Relaxed structures: Cm AlGa3N4(010) [wurtzite (11-20)] on Fm-3m SrTe(100)

2 cells of AlGa3N4(010) on 5 of SrTe(100), with [001] along [01-3]; the film is strained by +2.8% and −3.6% in the plane and +0.7% along its normal. The learned potential PET-MAD placed the film on the substrate, for up to three pairs of terminations. DFT then relaxed up to 6 Å on each side of the interface, with the rest of the substrate held and the rest of the film rigid, and the same atoms of each slab alone.

The interface (24 Al, 72 Ga, 96 N, 30 Sr and 30 Te atoms), relaxed in r2SCAN+rVV10:
252
Lattice="4.723 9.446 0 -9.446 4.723 0 0 0 50.4" pbc="T T F"
Te -9.442 4.727 6.751
Te -4.719 4.727 6.751
Te 0.004 4.727 6.751
Te -4.719 9.45 6.751
Te 0.004 9.45 6.751
Sr -2.355 2.364 6.877
Sr -7.078 7.087 6.877
Sr -2.355 7.087 6.877
Sr 2.368 7.087 6.877
Sr -2.355 11.81 6.877
Te -2.358 2.365 10.136
Sr -9.439 4.728 10.093
Sr -4.716 4.728 10.093
Sr 0.007 4.728 10.093
Te -7.081 7.089 10.136
Te -2.358 7.089 10.136
Te 2.365 7.089 10.136
Sr -4.716 9.45 10.093
Sr 0.007 9.45 10.093
Te -2.358 11.812 10.136
Te 0 0 13.443
Sr -2.361 2.361 13.443
Te -4.723 4.723 13.443
Te 0 4.723 13.443
Sr -7.085 7.085 13.443
Sr -2.361 7.085 13.443
Sr 2.361 7.085 13.443
Te -4.723 9.446 13.443
Te 0 9.446 13.443
Sr -2.362 11.808 13.443
Sr 0 0 16.783
Te -2.361 2.361 16.783
Sr -4.723 4.723 16.783
Sr 0 4.723 16.783
Te -7.085 7.085 16.783
Te -2.361 7.085 16.783
Te 2.361 7.085 16.783
Sr -4.723 9.446 16.783
Sr 0 9.446 16.783
Te -2.362 11.808 16.783
Sr 2.382 7.074 20.029
Te -4.704 4.722 20.08
Te -0.03 4.745 20.112
Sr -7.105 7.059 20.052
Te 0.027 9.456 20.11
Sr -2.36 11.797 20.074
Sr -2.334 2.38 20.152
Sr -2.396 7.124 20.159
Te -4.742 9.425 20.158
Te -4.727 14.152 20.17
Te 2.377 7.018 23.217
Te -7.247 6.857 23.276
Te -2.088 11.711 23.316
Sr -4.712 4.741 23.432
Sr -0.146 4.942 23.432
Sr 0.273 9.561 23.431
Te -2.507 7.242 23.595
Sr -4.978 9.243 23.643
Te -2.241 2.536 23.663
Sr -4.522 13.825 23.693
Ga -2.59 4.147 26.037
N -4.301 5.033 26.004
N 0.974 10.067 26.043
N -1.115 5.375 26.093
Ga -7.249 6.771 26.061
N -5.696 7.892 26.086
Al -2.078 11.581 26.099
N -3.651 12.588 26.055
N 0.424 2.648 26.239
Al -4.157 6.867 26.176
N -2.114 9.751 26.189
N 2.65 7.378 26.38
Ga 2.567 9.203 26.421
Ga 0.412 4.449 26.527
Ga -0.481 8.978 26.479
Ga -5.085 11.504 26.479
N -2.39 3.015 27.625
Ga -5.351 4.56 27.568
N -7.079 5.497 27.578
Ga 0.826 11.258 27.603
N -0.963 12.096 27.601
Ga -3.791 13.667 27.65
Al -0.647 2.176 27.685
Ga -1.472 6.435 27.674
N -3.219 7.321 27.733
Ga -6.095 8.846 27.701
Ga -3.052 9.256 27.748
N 3.855 9.788 27.711
N 1.602 5.034 27.841
Al 1.68 6.885 27.835
N -0.044 7.715 27.802
N -4.753 10.191 27.792
Ga -7.354 6.51 29.25
N 0.273 2.601 29.32
Ga -2.647 4.091 29.263
N -4.394 4.999 29.255
N -1.234 5.396 29.306
Al -4.19 6.864 29.302
N -5.885 7.762 29.306
Ga 2.857 9.298 29.343
N -2.032 9.776 29.332
N 1.097 10.189 29.261
Al -1.848 11.653 29.265
N -3.552 12.556 29.274
Ga 0.517 4.511 29.387
N 2.633 7.379 29.396
Ga -0.297 8.863 29.373
Ga -5.013 11.285 29.375
Al -0.662 2.174 30.905
N -2.378 3.044 30.884
Ga -5.386 4.55 30.87
N 1.53 5.029 30.927
N -7.128 5.46 30.869
Ga -1.484 6.489 30.887
Al 1.692 6.896 30.937
N -3.268 7.338 30.892
N -0.022 7.756 30.919
Ga -6.165 8.841 30.891
Ga -3.032 9.268 30.903
N 3.878 9.761 30.909
N -4.772 10.165 30.909
Ga 0.878 11.239 30.884
N -0.916 12.076 30.877
Ga -3.802 13.594 30.893
N 0.277 2.619 32.488
Ga -2.642 4.133 32.488
Ga 0.509 4.54 32.488
N -4.398 5.032 32.488
N -1.235 5.442 32.488
Ga -7.37 6.512 32.488
Al -4.202 6.899 32.488
N 2.638 7.342 32.488
N -5.913 7.779 32.488
Ga -0.281 8.856 32.488
Ga 2.871 9.263 32.488
N -2.037 9.755 32.488
N 1.127 10.165 32.488
Ga -5.009 11.235 32.488
Al -1.84 11.622 32.488
N -3.552 12.502 32.488
Al -0.66 2.176 34.08
N -2.371 3.056 34.08
Ga -5.394 4.54 34.08
N 1.505 5.032 34.08
N -7.138 5.442 34.08
Ga -1.466 6.512 34.08
Al 1.702 6.899 34.08
N -3.266 7.342 34.08
N -0.01 7.779 34.08
Ga -6.184 8.856 34.08
Ga -3.033 9.263 34.08
N 3.867 9.755 34.08
N -4.777 10.165 34.08
Ga 0.895 11.235 34.08
N -0.904 12.065 34.08
Ga -3.823 13.579 34.08
N 0.277 2.619 35.672
Ga -2.642 4.133 35.672
Ga 0.509 4.54 35.672
N -4.398 5.032 35.672
N -1.235 5.442 35.672
Ga -7.37 6.512 35.672
Al -4.202 6.899 35.672
N 2.638 7.342 35.672
N -5.913 7.779 35.672
Ga -0.281 8.856 35.672
Ga 2.871 9.263 35.672
N -2.037 9.755 35.672
N 1.127 10.165 35.672
Ga -5.009 11.235 35.672
Al -1.84 11.622 35.672
N -3.552 12.502 35.672
Al -0.66 2.176 37.264
N -2.371 3.056 37.264
Ga -5.394 4.54 37.264
N 1.505 5.032 37.264
N -7.138 5.442 37.264
Ga -1.466 6.512 37.264
Al 1.702 6.899 37.264
N -3.266 7.342 37.264
N -0.01 7.779 37.264
Ga -6.184 8.856 37.264
Ga -3.033 9.263 37.264
N 3.867 9.755 37.264
N -4.777 10.165 37.264
Ga 0.895 11.235 37.264
N -0.904 12.065 37.264
Ga -3.823 13.579 37.264
N 0.277 2.619 38.856
Ga -2.642 4.133 38.857
Ga 0.509 4.54 38.857
N -4.398 5.032 38.856
N -1.235 5.442 38.856
Ga -7.37 6.512 38.856
Al -4.202 6.899 38.857
N 2.638 7.342 38.856
N -5.913 7.779 38.856
Ga -0.281 8.856 38.857
Ga 2.871 9.263 38.857
N -2.037 9.755 38.856
N 1.127 10.165 38.856
Ga -5.009 11.235 38.856
Al -1.84 11.622 38.857
N -3.552 12.502 38.856
Al -0.668 2.174 40.423
N -2.376 3.061 40.45
Ga -5.4 4.543 40.427
N 1.503 5.028 40.447
Ga -1.472 6.517 40.43
Al 1.693 6.897 40.423
N -3.275 7.343 40.442
N -0.014 7.784 40.45
Ga -6.184 8.866 40.428
Ga -3.038 9.266 40.427
N 3.865 9.751 40.447
Ga 0.89 11.24 40.43
N -0.914 12.066 40.442
Ga -3.822 13.588 40.428
N -7.139 5.455 40.46
N -4.778 10.178 40.46
N 0.283 2.626 42.024
N -4.389 5.035 42.037
N -1.232 5.438 42.046
N 2.644 7.349 42.024
N -5.906 7.777 42.049
N -2.027 9.758 42.037
N 1.129 10.161 42.046
N -3.544 12.5 42.049
Ga -2.628 4.143 42.082
Ga 0.507 4.534 42.076
Ga -7.364 6.53 42.086
Al -4.202 6.886 42.055
Ga -0.266 8.866 42.082
Ga 2.869 9.257 42.076
Ga -5.002 11.253 42.086
Al -1.841 11.609 42.055
Ga -3.861 2.01 43.433
Al -0.846 2.078 43.395
Ga -8.581 4.348 43.429
Ga -5.593 4.468 43.416
Ga -1.5 6.733 43.433
Al 1.515 6.801 43.395
Ga -6.22 9.07 43.429
Ga -3.232 9.191 43.416
N -2.342 3.035 43.622
N 1.532 5.014 43.627
N -3.224 7.348 43.569
N 0.02 7.758 43.622
N 3.894 9.737 43.627
N -0.863 12.071 43.569
N -7.119 5.463 43.673
N -4.757 10.186 43.673

The strained slab of Cm AlGa3N4(010) [wurtzite (11-20)] alone (24 Al, 72 Ga and 96 N atoms), relaxed in r2SCAN+rVV10:
192
Lattice="4.723 9.446 0 -9.446 4.723 0 0 0 30.72" pbc="T T F"
N -4.363 5.01 6.61
N -1.208 5.456 6.561
N -5.873 7.756 6.606
N -2.001 9.733 6.61
N 1.154 10.179 6.561
N -3.512 12.479 6.606
N 0.334 2.628 6.668
N 2.696 7.351 6.668
Ga -2.667 4.335 6.792
Ga 0.326 4.47 6.808
Ga -7.39 6.724 6.793
Al -4.378 6.794 6.833
Ga -0.306 9.058 6.792
Ga 2.688 9.193 6.808
Ga -5.029 11.447 6.793
Al -2.016 11.517 6.833
Ga -1.449 6.518 8.146
Ga -6.158 8.859 8.149
Ga 0.913 11.241 8.146
Ga -3.797 13.582 8.149
Al -0.648 2.161 8.176
N -2.356 3.046 8.184
Ga -5.385 4.526 8.159
N 1.531 5.031 8.196
N -7.122 5.432 8.187
Al 1.714 6.884 8.176
N -3.249 7.341 8.213
N 0.006 7.769 8.184
Ga -3.024 9.249 8.159
N 3.893 9.754 8.196
N -4.761 10.155 8.187
N -0.887 12.064 8.213
N 0.277 2.617 9.799
Ga -2.629 4.131 9.802
Ga 0.517 4.54 9.805
N -4.387 5.022 9.791
N -1.227 5.448 9.778
Ga -7.368 6.512 9.799
Al -4.198 6.891 9.812
N 2.638 7.34 9.799
N -5.906 7.777 9.786
Ga -0.267 8.854 9.802
Ga 2.878 9.263 9.805
N -2.026 9.745 9.791
N 1.135 10.171 9.778
Ga -5.006 11.235 9.799
Al -1.837 11.614 9.812
N -3.545 12.5 9.786
Al -0.652 2.171 11.382
N -2.364 3.045 11.381
Ga -5.386 4.543 11.376
N 1.522 5.028 11.384
N -7.131 5.437 11.379
Ga -1.463 6.505 11.374
Al 1.709 6.894 11.382
N -3.257 7.343 11.386
N -0.002 7.768 11.381
Ga -6.171 8.848 11.374
Ga -3.024 9.266 11.376
N 3.884 9.751 11.384
N -4.77 10.16 11.379
Ga 0.899 11.228 11.374
N -0.896 12.066 11.386
Ga -3.809 13.571 11.374
N 0.284 2.615 12.969
Ga -2.634 4.129 12.969
Ga 0.517 4.536 12.969
N -4.39 5.028 12.969
N -1.227 5.438 12.969
Ga -7.362 6.508 12.969
Al -4.194 6.895 12.969
N 2.646 7.338 12.969
N -5.906 7.775 12.969
Ga -0.273 8.852 12.969
Ga 2.879 9.259 12.969
N -2.029 9.751 12.969
N 1.135 10.161 12.969
Ga -5.001 11.231 12.969
Al -1.832 11.618 12.969
N -3.544 12.498 12.969
Al -0.652 2.172 14.561
N -2.363 3.052 14.561
Ga -5.386 4.536 14.561
N 1.513 5.028 14.561
N -7.131 5.438 14.561
Ga -1.459 6.508 14.561
Al 1.71 6.895 14.561
N -3.258 7.338 14.561
N -0.002 7.775 14.561
Ga -6.176 8.852 14.561
Ga -3.025 9.259 14.561
N 3.875 9.751 14.561
N -4.769 10.161 14.561
Ga 0.903 11.231 14.561
N -0.896 12.061 14.561
Ga -3.815 13.575 14.561
N 0.284 2.615 16.153
Ga -2.634 4.129 16.154
Ga 0.517 4.536 16.153
N -4.39 5.028 16.153
N -1.227 5.438 16.153
Ga -7.362 6.508 16.153
Al -4.194 6.895 16.153
N 2.646 7.338 16.153
N -5.906 7.775 16.153
Ga -0.273 8.852 16.154
Ga 2.879 9.259 16.153
N -2.029 9.751 16.153
N 1.135 10.161 16.153
Ga -5.001 11.231 16.153
Al -1.832 11.618 16.153
N -3.544 12.498 16.153
Al -0.652 2.172 17.746
N -2.363 3.052 17.746
Ga -5.386 4.536 17.746
N 1.513 5.028 17.745
N -7.131 5.438 17.745
Ga -1.459 6.508 17.745
Al 1.71 6.895 17.746
N -3.258 7.338 17.745
N -0.002 7.775 17.746
Ga -6.176 8.852 17.746
Ga -3.025 9.259 17.746
N 3.875 9.751 17.745
N -4.769 10.161 17.745
Ga 0.903 11.231 17.745
N -0.896 12.061 17.745
Ga -3.815 13.575 17.746
N 0.284 2.615 19.338
Ga -2.634 4.129 19.338
Ga 0.517 4.536 19.338
N -4.39 5.028 19.338
N -1.227 5.438 19.338
Ga -7.362 6.508 19.338
Al -4.194 6.895 19.338
N 2.646 7.338 19.338
N -5.906 7.775 19.338
Ga -0.273 8.852 19.338
Ga 2.879 9.259 19.338
N -2.029 9.751 19.338
N 1.135 10.161 19.338
Ga -5.001 11.231 19.338
Al -1.832 11.618 19.338
N -3.544 12.498 19.338
Al -0.661 2.17 20.904
N -2.368 3.057 20.931
Ga -5.392 4.539 20.908
N 1.511 5.024 20.928
N -7.131 5.451 20.942
Ga -1.464 6.513 20.912
Al 1.701 6.893 20.904
N -3.267 7.339 20.923
N -0.006 7.78 20.931
Ga -6.176 8.861 20.909
Ga -3.03 9.262 20.908
N 3.873 9.747 20.928
N -4.77 10.174 20.942
Ga 0.898 11.236 20.912
N -0.906 12.062 20.923
Ga -3.814 13.584 20.909
N 0.291 2.622 22.505
N -4.381 5.031 22.518
N -1.224 5.434 22.527
Al -4.194 6.882 22.536
N 2.652 7.345 22.505
N -5.898 7.773 22.53
N -2.019 9.754 22.518
N 1.137 10.157 22.527
Al -1.833 11.605 22.536
N -3.536 12.496 22.53
Ga -2.62 4.139 22.563
Ga 0.515 4.53 22.557
Ga -7.356 6.525 22.567
Ga -0.258 8.862 22.563
Ga 2.877 9.253 22.557
Ga -4.995 11.248 22.567
Ga -3.853 2.006 23.914
Al -0.838 2.074 23.877
Ga -8.573 4.343 23.911
Ga -5.585 4.464 23.898
Ga -1.492 6.729 23.914
Al 1.523 6.797 23.877
Ga -6.212 9.066 23.911
Ga -3.224 9.187 23.898
N -3.216 7.343 24.05
N -0.855 12.066 24.05
N -2.334 3.031 24.103
N 1.54 5.01 24.108
N 0.028 7.754 24.103
N 3.902 9.733 24.108
N -7.111 5.459 24.154
N -4.749 10.182 24.154
